Relaxed structures from a DFT study of HCOOH adsorbed on hydroxylated wurtzite ZnO(10-10), with 3.0 terminal OH, 3.0 bridging OH and 3.0 H2O per nm²

They can include metastable forms and reference structures, such as a clean host or a free molecule. Learned potentials proposed many of the starting structures, and made any amorphous part.

A slab (CH34O82Zn64), relaxed in r2SCAN+rVV10 with the first 88 atoms held:
181
Lattice="12.9027 0 0 0 10.3924 0 0 0 31" pbc="T T F"
H 1.854 4.167 5.003
H 8.318 4.17 5.008
H 1.847 9.373 5
H 8.319 9.37 5.009
H 6.069 4.037 5.57
H 12.515 4.037 5.569
H 6.075 9.238 5.571
H 12.517 9.236 5.568
O 1.286 4.003 5.761
O 5.088 4.026 5.765
O 7.744 4.007 5.762
O 11.533 4.026 5.764
O 1.282 9.206 5.76
O 5.092 9.226 5.764
O 7.747 9.205 5.763
O 11.533 9.224 5.76
H 4.942 3.122 6.176
H 11.389 3.121 6.174
H 4.946 8.321 6.171
H 11.388 8.32 6.169
H 1.544 2.453 6.562
H 7.999 2.456 6.565
H 1.546 7.647 6.561
H 8.002 7.651 6.565
O 4.84 1.925 7.349
O 11.291 1.925 7.347
Zn 1.596 5.087 7.326
Zn 8.048 5.091 7.327
O 4.841 7.121 7.347
O 11.292 7.121 7.347
Zn 1.595 10.286 7.326
Zn 8.048 10.287 7.33
Zn 4.858 0.016 7.388
Zn 11.307 0.016 7.384
O 1.598 1.899 7.387
O 8.049 1.902 7.389
Zn 4.857 5.213 7.388
Zn 11.308 5.212 7.388
O 1.599 7.095 7.386
O 8.051 7.097 7.39
Zn 3.285 2.573 8.286
Zn 6.37 2.577 8.334
Zn 9.738 2.574 8.288
Zn 12.822 2.575 8.333
O 3.223 4.545 8.29
O 9.675 4.546 8.292
Zn 3.287 7.769 8.285
Zn 6.372 7.772 8.333
Zn 9.739 7.77 8.288
Zn 12.823 7.772 8.332
O 3.223 9.742 8.289
O 9.676 9.742 8.292
O 0.008 4.541 8.365
O 6.46 4.542 8.366
O 0.007 9.737 8.365
O 6.46 9.737 8.367
O 3.217 1.942 10.145
O 9.669 1.943 10.146
O 3.217 7.139 10.144
O 9.669 7.139 10.147
O 0 1.941 10.18
O 6.451 1.942 10.181
Zn 0.002 5.164 10.217
Zn 3.221 5.161 10.169
Zn 6.453 5.164 10.218
Zn 9.673 5.161 10.171
O 0 7.138 10.18
O 6.451 7.138 10.181
Zn 0.001 10.359 10.217
Zn 3.221 10.357 10.169
Zn 6.452 10.36 10.218
Zn 9.673 10.357 10.171
Zn 1.617 2.58 11.08
Zn 4.825 2.575 11.082
Zn 8.068 2.58 11.08
Zn 11.278 2.576 11.082
O 1.624 4.546 11.136
O 4.824 4.545 11.131
O 8.075 4.546 11.136
O 11.277 4.545 11.132
Zn 1.617 7.777 11.079
Zn 4.826 7.771 11.081
Zn 8.068 7.777 11.08
Zn 11.279 7.772 11.082
O 1.623 9.742 11.136
O 4.824 9.74 11.131
O 8.075 9.743 11.136
O 11.276 9.74 11.132
O 8.055 7.158 12.95
O 1.597 1.963 12.953
O 4.846 1.959 12.951
O 8.05 1.964 12.952
O 11.289 1.956 12.952
Zn 1.61 5.19 12.99
Zn 4.836 5.184 12.986
Zn 8.055 5.189 12.988
Zn 11.287 5.185 12.983
O 1.597 7.159 12.956
O 4.841 7.156 12.957
O 11.3 7.157 12.963
Zn 1.607 10.384 12.991
Zn 4.84 10.38 12.982
Zn 8.06 10.389 12.989
Zn 11.29 10.377 12.983
Zn 3.221 2.597 13.86
Zn 6.449 2.58 13.914
Zn 9.669 2.579 13.882
Zn 12.893 2.586 13.905
O -0.001 4.564 13.924
O 3.219 4.569 13.922
O 6.449 4.557 13.927
O 9.669 4.553 13.897
Zn 0.002 7.766 13.934
Zn 3.217 7.77 13.883
Zn 6.454 7.781 13.904
Zn 9.672 7.781 13.878
O -0.001 9.742 13.92
O 3.223 9.742 13.895
O 6.454 9.758 13.927
O 9.671 9.753 13.905
Zn 3.316 -0.001 15.733
O 3.242 1.96 15.696
O 9.663 1.957 15.729
Zn 9.74 5.189 15.741
O 3.207 7.157 15.745
O 9.671 7.154 15.724
Zn 6.387 0.001 15.785
O 6.448 1.972 15.792
O 12.873 1.957 15.773
Zn 3.289 5.193 15.784
Zn 6.379 5.186 15.786
Zn 12.828 5.177 15.788
O 0.022 7.155 15.831
O 6.458 7.158 15.775
Zn 9.75 10.386 15.753
Zn 12.81 10.38 15.773
Zn 1.624 2.46 16.693
Zn 4.82 2.644 16.704
Zn 11.268 2.632 16.721
O 1.614 4.486 16.656
O 8.065 4.514 16.69
O 11.272 4.539 16.721
Zn 4.838 7.837 16.674
Zn 11.268 7.816 16.725
O 4.837 9.741 16.731
O 8.067 9.708 16.692
O 11.277 9.724 16.736
O 1.616 9.771 16.655
Zn 8.075 2.51 16.762
O 4.833 4.556 16.756
Zn 1.63 7.75 16.759
Zn 8.077 7.703 16.755
H 8.114 5.077 17.511
H 1.653 10.326 17.482
H 8.116 10.263 17.517
H 1.489 4.652 17.622
H 11.175 0.536 17.925
H 4.728 0.56 17.918
H 4.738 5.749 17.916
H 11.16 5.708 17.892
O 1.94 1.435 18.297
O 8.366 1.42 18.325
O 11.019 1.44 18.328
O 4.572 1.462 18.321
O 8.36 6.611 18.316
O 11.018 6.607 18.319
O 4.679 6.668 18.323
H 10.036 1.447 18.515
H 3.578 1.477 18.486
H 10.037 6.626 18.514
H 3.732 6.803 18.584
O 2.064 7.364 18.62
H 1.41 1.766 19.029
H 7.793 1.583 19.078
O 0.816 4.251 19.141
H 7.772 6.769 19.06
H 2.134 8.208 19.08
H 1.272 6.592 19.574
C 0.458 4.903 20.116
O 0.723 6.144 20.352
H 12.758 4.441 20.91

A slab (CH34O82Zn64), relaxed in r2SCAN+rVV10 with the first 88 atoms held:
181
Lattice="12.9027 0 0 0 10.3924 0 0 0 31" pbc="T T F"
H 1.854 4.167 5.003
H 8.318 4.17 5.008
H 1.847 9.373 5
H 8.319 9.37 5.009
H 6.069 4.037 5.57
H 12.515 4.037 5.569
H 6.075 9.238 5.571
H 12.517 9.236 5.568
O 1.286 4.003 5.761
O 5.088 4.026 5.765
O 7.744 4.007 5.762
O 11.533 4.026 5.764
O 1.282 9.206 5.76
O 5.092 9.226 5.764
O 7.747 9.205 5.763
O 11.533 9.224 5.76
H 4.942 3.122 6.176
H 11.389 3.121 6.174
H 4.946 8.321 6.171
H 11.388 8.32 6.169
H 1.544 2.453 6.562
H 7.999 2.456 6.565
H 1.546 7.647 6.561
H 8.002 7.651 6.565
O 4.84 1.925 7.349
O 11.291 1.925 7.347
Zn 1.596 5.087 7.326
Zn 8.048 5.091 7.327
O 4.841 7.121 7.347
O 11.292 7.121 7.347
Zn 1.595 10.286 7.326
Zn 8.048 10.287 7.33
Zn 4.858 0.016 7.388
Zn 11.307 0.016 7.384
O 1.598 1.899 7.387
O 8.049 1.902 7.389
Zn 4.857 5.213 7.388
Zn 11.308 5.212 7.388
O 1.599 7.095 7.386
O 8.051 7.097 7.39
Zn 3.285 2.573 8.286
Zn 6.37 2.577 8.334
Zn 9.738 2.574 8.288
Zn 12.822 2.575 8.333
O 3.223 4.545 8.29
O 9.675 4.546 8.292
Zn 3.287 7.769 8.285
Zn 6.372 7.772 8.333
Zn 9.739 7.77 8.288
Zn 12.823 7.772 8.332
O 3.223 9.742 8.289
O 9.676 9.742 8.292
O 0.008 4.541 8.365
O 6.46 4.542 8.366
O 0.007 9.737 8.365
O 6.46 9.737 8.367
O 3.217 1.942 10.145
O 9.669 1.943 10.146
O 3.217 7.139 10.144
O 9.669 7.139 10.147
O 0 1.941 10.18
O 6.451 1.942 10.181
Zn 0.002 5.164 10.217
Zn 3.221 5.161 10.169
Zn 6.453 5.164 10.218
Zn 9.673 5.161 10.171
O 0 7.138 10.18
O 6.451 7.138 10.181
Zn 0.001 10.359 10.217
Zn 3.221 10.357 10.169
Zn 6.452 10.36 10.218
Zn 9.673 10.357 10.171
Zn 1.617 2.58 11.08
Zn 4.825 2.575 11.082
Zn 8.068 2.58 11.08
Zn 11.278 2.576 11.082
O 1.624 4.546 11.136
O 4.824 4.545 11.131
O 8.075 4.546 11.136
O 11.277 4.545 11.132
Zn 1.617 7.777 11.079
Zn 4.826 7.771 11.081
Zn 8.068 7.777 11.08
Zn 11.279 7.772 11.082
O 1.623 9.742 11.136
O 4.824 9.74 11.131
O 8.075 9.743 11.136
O 11.276 9.74 11.132
O 1.599 1.965 12.952
O 4.845 1.958 12.956
O 8.046 1.961 12.953
O 11.293 1.96 12.954
Zn 1.61 5.194 12.985
Zn 4.848 5.188 12.981
Zn 8.055 5.19 12.991
Zn 11.287 5.185 12.983
O 1.604 7.162 12.954
O 4.849 7.159 12.96
O 8.044 7.159 12.955
O 11.289 7.157 12.956
Zn 1.605 10.389 12.985
Zn 4.846 10.376 12.985
Zn 8.057 10.383 12.993
Zn 11.288 10.381 12.982
Zn 3.22 2.585 13.87
Zn 6.45 2.576 13.922
Zn 9.666 2.585 13.874
Zn 12.898 2.581 13.91
O 0.003 4.558 13.915
O 3.226 4.559 13.898
O 6.449 4.557 13.938
O 9.67 4.557 13.902
Zn 3.224 7.781 13.88
Zn 6.453 7.774 13.936
Zn 9.663 7.778 13.885
Zn 12.898 7.78 13.903
O 0.001 9.756 13.922
O 3.218 9.753 13.894
O 6.452 9.752 13.935
O 9.674 9.751 13.899
Zn 3.289 0.01 15.731
O 3.214 1.976 15.723
O 9.666 1.96 15.718
Zn 3.301 5.191 15.735
O 3.227 7.157 15.733
O 9.654 7.156 15.73
Zn 9.757 10.389 15.747
O 6.442 1.964 15.801
O 12.897 1.965 15.786
Zn 6.388 5.184 15.799
Zn 9.746 5.194 15.751
Zn 12.829 5.188 15.769
O 6.446 7.155 15.819
O 12.899 7.159 15.779
Zn 6.383 10.378 15.801
Zn 12.827 10.387 15.779
Zn 4.817 2.632 16.71
Zn 11.264 2.631 16.698
O 1.618 4.513 16.677
O 8.069 4.502 16.687
O 11.288 4.539 16.722
Zn 1.617 7.717 16.725
Zn 4.833 7.845 16.721
Zn 11.263 7.827 16.693
O 1.615 9.718 16.682
O 4.806 9.75 16.717
O 8.087 9.705 16.657
O 11.288 9.735 16.732
Zn 1.616 2.504 16.752
Zn 8.077 2.497 16.763
O 4.825 4.552 16.76
Zn 8.066 7.707 16.812
H 1.653 5.056 17.503
H 8.141 5.056 17.514
H 8.103 10.197 17.514
H 1.667 10.271 17.507
H 4.732 0.534 17.901
H 11.186 0.546 17.915
H 4.67 5.668 17.867
H 11.235 5.735 17.898
O 1.927 1.427 18.321
O 4.585 1.433 18.328
O 8.41 1.446 18.334
O 11.042 1.45 18.322
O 8.46 6.547 18.311
O 1.918 6.634 18.306
O 4.469 6.57 18.313
O 11.086 6.635 18.315
H 3.447 6.586 18.432
H 3.603 1.446 18.515
H 10.056 1.465 18.516
H 10.097 6.627 18.496
O 6.617 8.82 18.933
H 1.343 1.583 19.067
H 7.822 1.586 19.081
H 1.383 6.816 19.083
H 7.941 6.774 19.086
H 5.073 7.21 19.663
C 6.151 8.722 20.05
O 5.324 7.785 20.453
H 6.388 9.426 20.86

A slab (CH34O82Zn64), relaxed in r2SCAN+rVV10 with the first 88 atoms held:
181
Lattice="12.9027 0 0 0 10.3924 0 0 0 31" pbc="T T F"
H 1.854 4.167 5.003
H 8.318 4.17 5.008
H 1.847 9.373 5
H 8.319 9.37 5.009
H 6.069 4.037 5.57
H 12.515 4.037 5.569
H 6.075 9.238 5.571
H 12.517 9.236 5.568
O 1.286 4.003 5.761
O 5.088 4.026 5.765
O 7.744 4.007 5.762
O 11.533 4.026 5.764
O 1.282 9.206 5.76
O 5.092 9.226 5.764
O 7.747 9.205 5.763
O 11.533 9.224 5.76
H 4.942 3.122 6.176
H 11.389 3.121 6.174
H 4.946 8.321 6.171
H 11.388 8.32 6.169
H 1.544 2.453 6.562
H 7.999 2.456 6.565
H 1.546 7.647 6.561
H 8.002 7.651 6.565
O 4.84 1.925 7.349
O 11.291 1.925 7.347
Zn 1.596 5.087 7.326
Zn 8.048 5.091 7.327
O 4.841 7.121 7.347
O 11.292 7.121 7.347
Zn 1.595 10.286 7.326
Zn 8.048 10.287 7.33
Zn 4.858 0.016 7.388
Zn 11.307 0.016 7.384
O 1.598 1.899 7.387
O 8.049 1.902 7.389
Zn 4.857 5.213 7.388
Zn 11.308 5.212 7.388
O 1.599 7.095 7.386
O 8.051 7.097 7.39
Zn 3.285 2.573 8.286
Zn 6.37 2.577 8.334
Zn 9.738 2.574 8.288
Zn 12.822 2.575 8.333
O 3.223 4.545 8.29
O 9.675 4.546 8.292
Zn 3.287 7.769 8.285
Zn 6.372 7.772 8.333
Zn 9.739 7.77 8.288
Zn 12.823 7.772 8.332
O 3.223 9.742 8.289
O 9.676 9.742 8.292
O 0.008 4.541 8.365
O 6.46 4.542 8.366
O 0.007 9.737 8.365
O 6.46 9.737 8.367
O 3.217 1.942 10.145
O 9.669 1.943 10.146
O 3.217 7.139 10.144
O 9.669 7.139 10.147
O 0 1.941 10.18
O 6.451 1.942 10.181
Zn 0.002 5.164 10.217
Zn 3.221 5.161 10.169
Zn 6.453 5.164 10.218
Zn 9.673 5.161 10.171
O 0 7.138 10.18
O 6.451 7.138 10.181
Zn 0.001 10.359 10.217
Zn 3.221 10.357 10.169
Zn 6.452 10.36 10.218
Zn 9.673 10.357 10.171
Zn 1.617 2.58 11.08
Zn 4.825 2.575 11.082
Zn 8.068 2.58 11.08
Zn 11.278 2.576 11.082
O 1.624 4.546 11.136
O 4.824 4.545 11.131
O 8.075 4.546 11.136
O 11.277 4.545 11.132
Zn 1.617 7.777 11.079
Zn 4.826 7.771 11.081
Zn 8.068 7.777 11.08
Zn 11.279 7.772 11.082
O 1.623 9.742 11.136
O 4.824 9.74 11.131
O 8.075 9.743 11.136
O 11.276 9.74 11.132
O 1.6 1.965 12.952
O 4.845 1.958 12.956
O 8.046 1.961 12.953
O 11.293 1.96 12.954
Zn 1.61 5.194 12.985
Zn 4.848 5.187 12.982
Zn 8.055 5.19 12.991
Zn 11.287 5.185 12.983
O 1.604 7.161 12.954
O 4.849 7.159 12.96
O 8.044 7.158 12.955
O 11.289 7.157 12.956
Zn 1.606 10.388 12.985
Zn 4.846 10.377 12.985
Zn 8.057 10.383 12.993
Zn 11.288 10.38 12.982
Zn 3.221 2.585 13.87
Zn 6.45 2.576 13.922
Zn 9.667 2.585 13.874
Zn 12.898 2.581 13.91
O 0.003 4.558 13.916
O 3.226 4.558 13.898
O 6.45 4.557 13.939
O 9.67 4.557 13.902
Zn 3.224 7.781 13.879
Zn 6.453 7.774 13.936
Zn 9.663 7.779 13.885
Zn 12.898 7.779 13.903
O 0.001 9.755 13.922
O 3.219 9.753 13.894
O 6.452 9.752 13.936
O 9.674 9.751 13.899
Zn 3.29 0.009 15.731
O 3.215 1.975 15.724
O 9.666 1.96 15.718
Zn 3.302 5.19 15.736
O 3.226 7.156 15.732
O 9.655 7.155 15.729
Zn 9.757 10.389 15.747
O 6.442 1.964 15.802
O 12.898 1.965 15.786
Zn 6.388 5.184 15.799
Zn 9.746 5.193 15.751
Zn 12.829 5.188 15.77
O 6.447 7.155 15.818
O 12.899 7.159 15.779
Zn 6.384 10.378 15.802
Zn 12.827 10.387 15.779
Zn 4.818 2.633 16.711
Zn 11.265 2.631 16.698
O 1.618 4.512 16.677
O 8.069 4.503 16.688
O 11.289 4.539 16.722
Zn 1.617 7.717 16.725
Zn 4.832 7.844 16.717
Zn 11.263 7.827 16.693
O 1.616 9.718 16.682
O 4.807 9.749 16.719
O 8.087 9.704 16.657
O 11.288 9.735 16.732
Zn 1.617 2.504 16.752
Zn 8.078 2.497 16.764
O 4.825 4.552 16.761
Zn 8.068 7.706 16.81
H 1.653 5.055 17.503
H 8.14 5.057 17.515
H 8.103 10.194 17.515
H 1.668 10.27 17.507
H 4.731 0.533 17.899
H 11.187 0.546 17.915
H 4.671 5.673 17.873
H 11.234 5.736 17.899
O 1.928 1.426 18.321
O 4.586 1.432 18.328
O 8.412 1.448 18.335
O 11.043 1.45 18.322
O 8.459 6.549 18.311
O 1.918 6.634 18.306
O 4.468 6.575 18.314
O 11.085 6.636 18.315
H 3.445 6.589 18.43
H 3.603 1.445 18.515
H 10.057 1.466 18.516
H 10.095 6.628 18.496
O 6.635 8.822 18.946
H 1.343 1.582 19.068
H 7.827 1.591 19.083
H 1.384 6.817 19.083
H 7.94 6.786 19.084
H 5.048 7.251 19.666
C 6.123 8.766 20.045
O 5.271 7.849 20.445
H 6.333 9.495 20.84

A slab (CH34O82Zn64), relaxed in r2SCAN+rVV10 with the first 88 atoms held:
181
Lattice="12.9027 0 0 0 10.3924 0 0 0 31" pbc="T T F"
H 1.854 4.167 5.003
H 8.318 4.17 5.008
H 1.847 9.373 5
H 8.319 9.37 5.009
H 6.069 4.037 5.57
H 12.515 4.037 5.569
H 6.075 9.238 5.571
H 12.517 9.236 5.568
O 1.286 4.003 5.761
O 5.088 4.026 5.765
O 7.744 4.007 5.762
O 11.533 4.026 5.764
O 1.282 9.206 5.76
O 5.092 9.226 5.764
O 7.747 9.205 5.763
O 11.533 9.224 5.76
H 4.942 3.122 6.176
H 11.389 3.121 6.174
H 4.946 8.321 6.171
H 11.388 8.32 6.169
H 1.544 2.453 6.562
H 7.999 2.456 6.565
H 1.546 7.647 6.561
H 8.002 7.651 6.565
O 4.84 1.925 7.349
O 11.291 1.925 7.347
Zn 1.596 5.087 7.326
Zn 8.048 5.091 7.327
O 4.841 7.121 7.347
O 11.292 7.121 7.347
Zn 1.595 10.286 7.326
Zn 8.048 10.287 7.33
Zn 4.858 0.016 7.388
Zn 11.307 0.016 7.384
O 1.598 1.899 7.387
O 8.049 1.902 7.389
Zn 4.857 5.213 7.388
Zn 11.308 5.212 7.388
O 1.599 7.095 7.386
O 8.051 7.097 7.39
Zn 3.285 2.573 8.286
Zn 6.37 2.577 8.334
Zn 9.738 2.574 8.288
Zn 12.822 2.575 8.333
O 3.223 4.545 8.29
O 9.675 4.546 8.292
Zn 3.287 7.769 8.285
Zn 6.372 7.772 8.333
Zn 9.739 7.77 8.288
Zn 12.823 7.772 8.332
O 3.223 9.742 8.289
O 9.676 9.742 8.292
O 0.008 4.541 8.365
O 6.46 4.542 8.366
O 0.007 9.737 8.365
O 6.46 9.737 8.367
O 3.217 1.942 10.145
O 9.669 1.943 10.146
O 3.217 7.139 10.144
O 9.669 7.139 10.147
O 0 1.941 10.18
O 6.451 1.942 10.181
Zn 0.002 5.164 10.217
Zn 3.221 5.161 10.169
Zn 6.453 5.164 10.218
Zn 9.673 5.161 10.171
O 0 7.138 10.18
O 6.451 7.138 10.181
Zn 0.001 10.359 10.217
Zn 3.221 10.357 10.169
Zn 6.452 10.36 10.218
Zn 9.673 10.357 10.171
Zn 1.617 2.58 11.08
Zn 4.825 2.575 11.082
Zn 8.068 2.58 11.08
Zn 11.278 2.576 11.082
O 1.624 4.546 11.136
O 4.824 4.545 11.131
O 8.075 4.546 11.136
O 11.277 4.545 11.132
Zn 1.617 7.777 11.079
Zn 4.826 7.771 11.081
Zn 8.068 7.777 11.08
Zn 11.279 7.772 11.082
O 1.623 9.742 11.136
O 4.824 9.74 11.131
O 8.075 9.743 11.136
O 11.276 9.74 11.132
O 1.603 1.965 12.954
O 4.849 1.962 12.96
O 8.044 1.962 12.955
O 11.289 1.96 12.955
Zn 1.606 5.193 12.985
Zn 4.846 5.181 12.985
Zn 8.057 5.187 12.992
Zn 11.288 5.185 12.983
O 1.6 7.161 12.952
O 4.845 7.155 12.956
O 8.046 7.158 12.953
O 11.293 7.157 12.954
Zn 1.61 10.389 12.985
Zn 4.848 10.383 12.981
Zn 8.055 10.386 12.992
Zn 11.286 10.381 12.983
Zn 3.224 2.585 13.879
Zn 6.453 2.578 13.935
Zn 9.663 2.583 13.884
Zn 12.897 2.583 13.903
O 0.002 4.56 13.922
O 3.219 4.557 13.894
O 6.452 4.556 13.936
O 9.674 4.555 13.899
Zn 3.22 7.782 13.87
Zn 6.45 7.773 13.922
Zn 9.666 7.782 13.874
Zn 12.898 7.778 13.91
O 0.003 9.754 13.916
O 3.225 9.755 13.899
O 6.449 9.753 13.939
O 9.67 9.754 13.902
O 3.224 1.961 15.731
O 9.655 1.96 15.728
Zn 3.29 5.206 15.731
Zn 9.757 5.194 15.747
O 3.215 7.172 15.724
O 9.666 7.157 15.718
Zn 3.302 10.386 15.737
O 6.446 1.96 15.817
O 12.898 1.963 15.779
Zn 6.383 5.183 15.801
Zn 12.827 5.191 15.779
O 6.442 7.162 15.802
O 12.897 7.162 15.786
Zn 6.388 10.381 15.8
Zn 9.746 10.39 15.752
Zn 12.829 10.384 15.77
Zn 1.615 2.522 16.724
Zn 4.83 2.648 16.714
Zn 11.262 2.631 16.693
O 1.615 4.523 16.681
O 8.086 4.509 16.656
O 11.288 4.539 16.732
O 4.807 4.554 16.719
Zn 4.817 7.831 16.711
Zn 11.265 7.828 16.698
O 1.618 9.709 16.677
O 8.068 9.7 16.689
O 11.288 9.736 16.722
Zn 8.067 2.51 16.809
Zn 1.617 7.7 16.752
Zn 8.078 7.695 16.764
O 4.825 9.75 16.763
H 8.102 4.997 17.515
H 1.667 5.075 17.507
H 1.652 10.252 17.503
H 8.139 10.254 17.515
H 4.671 0.483 17.878
H 11.232 0.541 17.9
H 4.731 5.73 17.898
H 11.187 5.743 17.915
O 1.917 1.439 18.305
O 4.465 1.385 18.315
O 8.457 1.356 18.312
O 11.082 1.441 18.315
O 1.928 6.623 18.321
O 4.586 6.628 18.328
O 8.413 6.647 18.336
O 11.043 6.647 18.322
H 3.442 1.397 18.429
H 10.092 1.434 18.496
H 3.603 6.642 18.515
H 10.056 6.663 18.515
O 6.642 3.635 18.949
H 1.385 1.624 19.084
H 7.938 1.599 19.083
H 1.343 6.778 19.067
H 7.831 6.793 19.085
H 5.027 2.089 19.665
C 6.101 3.607 20.036
O 5.232 2.705 20.434
H 6.296 4.352 20.82

A slab (CH34O82Zn64), relaxed in r2SCAN+rVV10 with the first 88 atoms held:
181
Lattice="12.9027 0 0 0 10.3924 0 0 0 31" pbc="T T F"
H 1.854 4.167 5.003
H 8.318 4.17 5.008
H 1.847 9.373 5
H 8.319 9.37 5.009
H 6.069 4.037 5.57
H 12.515 4.037 5.569
H 6.075 9.238 5.571
H 12.517 9.236 5.568
O 1.286 4.003 5.761
O 5.088 4.026 5.765
O 7.744 4.007 5.762
O 11.533 4.026 5.764
O 1.282 9.206 5.76
O 5.092 9.226 5.764
O 7.747 9.205 5.763
O 11.533 9.224 5.76
H 4.942 3.122 6.176
H 11.389 3.121 6.174
H 4.946 8.321 6.171
H 11.388 8.32 6.169
H 1.544 2.453 6.562
H 7.999 2.456 6.565
H 1.546 7.647 6.561
H 8.002 7.651 6.565
O 4.84 1.925 7.349
O 11.291 1.925 7.347
Zn 1.596 5.087 7.326
Zn 8.048 5.091 7.327
O 4.841 7.121 7.347
O 11.292 7.121 7.347
Zn 1.595 10.286 7.326
Zn 8.048 10.287 7.33
Zn 4.858 0.016 7.388
Zn 11.307 0.016 7.384
O 1.598 1.899 7.387
O 8.049 1.902 7.389
Zn 4.857 5.213 7.388
Zn 11.308 5.212 7.388
O 1.599 7.095 7.386
O 8.051 7.097 7.39
Zn 3.285 2.573 8.286
Zn 6.37 2.577 8.334
Zn 9.738 2.574 8.288
Zn 12.822 2.575 8.333
O 3.223 4.545 8.29
O 9.675 4.546 8.292
Zn 3.287 7.769 8.285
Zn 6.372 7.772 8.333
Zn 9.739 7.77 8.288
Zn 12.823 7.772 8.332
O 3.223 9.742 8.289
O 9.676 9.742 8.292
O 0.008 4.541 8.365
O 6.46 4.542 8.366
O 0.007 9.737 8.365
O 6.46 9.737 8.367
O 3.217 1.942 10.145
O 9.669 1.943 10.146
O 3.217 7.139 10.144
O 9.669 7.139 10.147
O 0 1.941 10.18
O 6.451 1.942 10.181
Zn 0.002 5.164 10.217
Zn 3.221 5.161 10.169
Zn 6.453 5.164 10.218
Zn 9.673 5.161 10.171
O 0 7.138 10.18
O 6.451 7.138 10.181
Zn 0.001 10.359 10.217
Zn 3.221 10.357 10.169
Zn 6.452 10.36 10.218
Zn 9.673 10.357 10.171
Zn 1.617 2.58 11.08
Zn 4.825 2.575 11.082
Zn 8.068 2.58 11.08
Zn 11.278 2.576 11.082
O 1.624 4.546 11.136
O 4.824 4.545 11.131
O 8.075 4.546 11.136
O 11.277 4.545 11.132
Zn 1.617 7.777 11.079
Zn 4.826 7.771 11.081
Zn 8.068 7.777 11.08
Zn 11.279 7.772 11.082
O 1.623 9.742 11.136
O 4.824 9.74 11.131
O 8.075 9.743 11.136
O 11.276 9.74 11.132
O 1.587 1.959 12.958
O 4.833 1.961 12.952
O 8.059 1.965 12.954
O 11.291 1.961 12.964
Zn 1.612 5.194 12.987
Zn 4.834 5.191 12.98
Zn 8.063 5.206 12.98
Zn 11.302 5.188 12.984
O 1.595 7.163 12.954
O 4.836 7.162 12.954
O 8.075 7.175 12.962
O 11.298 7.161 12.963
Zn 1.609 10.382 12.986
Zn 4.839 10.382 12.98
Zn 8.064 10.389 12.982
Zn 11.29 10.382 12.98
Zn 3.21 2.59 13.875
Zn 6.445 2.586 13.894
Zn 9.671 2.603 13.882
Zn 12.895 2.581 13.933
O 0.009 4.551 13.92
O 3.223 4.561 13.903
O 6.455 4.56 13.898
O 9.672 4.571 13.894
Zn 0 7.757 13.947
Zn 3.21 7.775 13.895
Zn 6.451 7.787 13.891
Zn 9.692 7.777 13.923
O 3.223 9.75 13.892
O 12.898 9.744 13.925
O 6.457 9.764 13.918
O 9.675 9.756 13.91
Zn 9.657 0.025 15.726
O 3.203 1.95 15.716
O 9.652 1.969 15.739
Zn 6.381 5.205 15.748
Zn 9.749 5.236 15.73
O 3.202 7.172 15.743
Zn 3.321 10.379 15.736
O 12.874 1.944 15.825
O 6.434 1.961 15.765
Zn 3.301 5.211 15.752
Zn 12.867 5.189 15.784
O 0.019 7.157 15.818
O 6.452 7.174 15.757
O 9.714 7.207 15.792
Zn 0.002 10.379 15.755
Zn 6.373 10.384 15.776
Zn 8.037 2.547 16.73
Zn 4.808 2.637 16.679
Zn 11.252 2.65 16.704
O 1.633 4.49 16.68
O 4.848 4.54 16.703
O 8.069 4.535 16.652
O 11.286 4.555 16.662
Zn 4.824 7.821 16.696
O 1.648 9.72 16.673
O 4.841 9.734 16.737
O 8.056 9.719 16.715
O 11.247 9.709 16.652
Zn 1.626 2.507 16.767
Zn 8.067 7.704 16.753
Zn 1.613 7.692 16.878
Zn 11.364 7.676 16.924
H 1.734 5.062 17.504
H 8.059 5.1 17.479
H 1.697 10.284 17.492
H 8.086 10.284 17.533
H 11.352 9.981 17.613
H 4.745 0.545 17.897
H 4.845 5.733 17.895
H 10.979 5.553 17.961
O 1.938 1.412 18.325
O 4.601 1.451 18.306
O 8.293 1.472 18.315
O 2.107 6.462 18.309
O 4.698 6.629 18.318
O 8.162 6.569 18.305
O 10.787 6.427 18.412
H 3.622 1.459 18.509
H 9.799 6.458 18.546
H 3.707 6.598 18.513
O 12.848 8.254 18.504
H 9.81 1.855 18.608
O 10.787 2.122 18.579
H 11.275 1.367 18.963
H 7.676 1.632 19.035
H 1.506 6.639 19.041
H 7.502 6.712 18.989
H 1.384 1.578 19.093
O 11.878 10.163 19.133
C 12.703 9.229 19.282
H 0.456 9.266 20.171
